Relaxed structures: P63/mmc AuSn(10-11) on Im-3m Mo(100)

1 cell of AuSn(10-11) on 3 of Mo(100), with [1-210] along [01-1]; the film is strained by +2.7% and −0.7% in the plane and −1.2% along its normal. The learned potential PET-MAD placed the film on the substrate, for up to three pairs of terminations. DFT then relaxed up to 6 Å on each side of the interface, with the rest of the substrate held and the rest of the film rigid, and the same atoms of each slab alone.

The interface (8 Au, 24 Mo and 8 Sn atoms), relaxed in r2SCAN+rVV10:
40
Lattice="3.1488 3.1488 0 -6.2976 3.1488 0 0 0 35.84" pbc="T T F"
Mo -1.565 1.579 6.507
Mo -4.713 4.728 6.507
Mo -1.565 4.728 6.507
Mo -6.295 3.149 7.86
Mo -3.146 3.149 7.86
Mo 0.003 3.149 7.86
Mo -1.572 1.576 9.52
Mo -4.721 4.724 9.52
Mo -1.572 4.724 9.52
Mo 0 0 11.053
Mo -3.149 3.149 11.053
Mo 0 3.149 11.053
Mo -1.576 1.576 12.686
Mo 1.572 1.578 12.683
Mo -1.574 4.723 12.681
Mo 0 0.001 14.186
Mo 0.001 3.147 14.172
Mo -3.151 3.151 14.179
Mo -1.573 1.572 15.803
Mo 1.565 1.58 15.808
Mo -1.579 4.728 15.804
Mo -0.006 3.157 17.212
Mo -3.151 3.151 17.261
Mo -3.138 6.285 17.287
Sn 1.49 1.656 19.021
Au -1.68 1.682 19.153
Sn -1.448 4.596 19.162
Au -0.059 0.054 20.748
Sn -1.812 1.818 22.002
Au -1.473 4.635 22.054
Sn -4.319 4.322 22.443
Au 0.118 3.027 23.695
Sn -1.662 4.806 25.031
Au -4.525 4.521 25.242
Sn -1.062 1.06 25.39
Au -2.833 2.829 26.719
Sn -4.691 4.675 28.041
Au -1.207 1.195 28.304
Sn -0.79 3.932 28.549
Au -2.552 5.684 29.377

The strained slab of P63/mmc AuSn(10-11) alone (8 Au and 8 Sn atoms), relaxed in r2SCAN+rVV10:
16
Lattice="3.1488 3.1488 0 -6.2976 3.1488 0 0 0 24" pbc="T T F"
Sn 0.871 2.191 6.771
Au -2.071 1.896 7.114
Sn -1.596 4.566 7.115
Au -0.146 0.088 8.359
Sn -1.855 1.823 9.873
Au -1.613 4.683 9.988
Sn -4.479 4.41 10.099
Au 0.08 3.065 11.545
Sn -1.7 4.844 12.881
Au -4.563 4.559 13.093
Sn -1.1 1.098 13.241
Au -2.871 2.867 14.57
Sn -4.729 4.714 15.892
Au -1.245 1.233 16.155
Sn -0.829 3.97 16.4
Au -2.591 5.723 17.227

The interface (8 Au, 24 Mo and 8 Sn atoms), relaxed in r2SCAN+rVV10:
40
Lattice="3.1488 3.1488 0 -6.2976 3.1488 0 0 0 36" pbc="T T F"
Mo -1.565 1.579 6.531
Mo -4.713 4.728 6.531
Mo -1.565 4.728 6.531
Mo -6.295 3.149 7.883
Mo -3.146 3.149 7.883
Mo 0.003 3.149 7.883
Mo -1.572 1.576 9.543
Mo -4.721 4.724 9.543
Mo -1.572 4.724 9.543
Mo 0 0 11.076
Mo -3.149 3.149 11.076
Mo 0 3.149 11.076
Mo -1.575 1.569 12.701
Mo -4.721 4.721 12.696
Mo -1.577 4.721 12.696
Mo -3.151 3.146 14.198
Mo -0.004 3.142 14.199
Mo -3.149 6.296 14.212
Mo -1.584 1.569 15.838
Mo -4.713 4.728 15.814
Mo -1.577 4.713 15.823
Mo -0.032 3.096 17.25
Mo -3.22 3.155 17.239
Mo -6.206 3.207 17.313
Sn -1.791 1.587 19.127
Au -4.573 4.87 19.052
Au -1.527 4.487 19.162
Sn -5.951 3.218 20.647
Au -1.29 2.786 21.555
Sn -2.997 4.407 22.963
Au 0.434 1.129 23.206
Sn 0.711 3.925 23.306
Au -4.28 2.495 24.664
Sn 0.262 1.105 26.065
Au 0.545 3.966 26.209
Sn -2.31 3.675 26.364
Au 2.235 2.282 27.797
Sn 0.459 4.049 29.109
Au -2.221 3.582 29.159
Sn -5.106 3.325 29.439

The strained slab of P63/mmc AuSn(10-11) alone (8 Au and 8 Sn atoms), relaxed in r2SCAN+rVV10:
16
Lattice="3.1488 3.1488 0 -6.2976 3.1488 0 0 0 24" pbc="T T F"
Au 1.498 3.001 6.913
Sn -0.316 4.747 7.537
Au -2.994 4.305 7.902
Sn 0.552 0.789 8.136
Au -1.352 2.629 9.372
Sn -3.158 4.369 10.784
Au 0.288 0.949 10.938
Sn 0.582 3.829 11.028
Au -4.348 2.422 12.445
Sn 0.194 1.032 13.845
Au 0.477 3.893 13.99
Sn -2.378 3.602 14.144
Au 2.167 2.209 15.577
Au -2.289 3.509 16.939
Sn 0.391 3.976 16.89
Sn -5.174 3.252 17.219
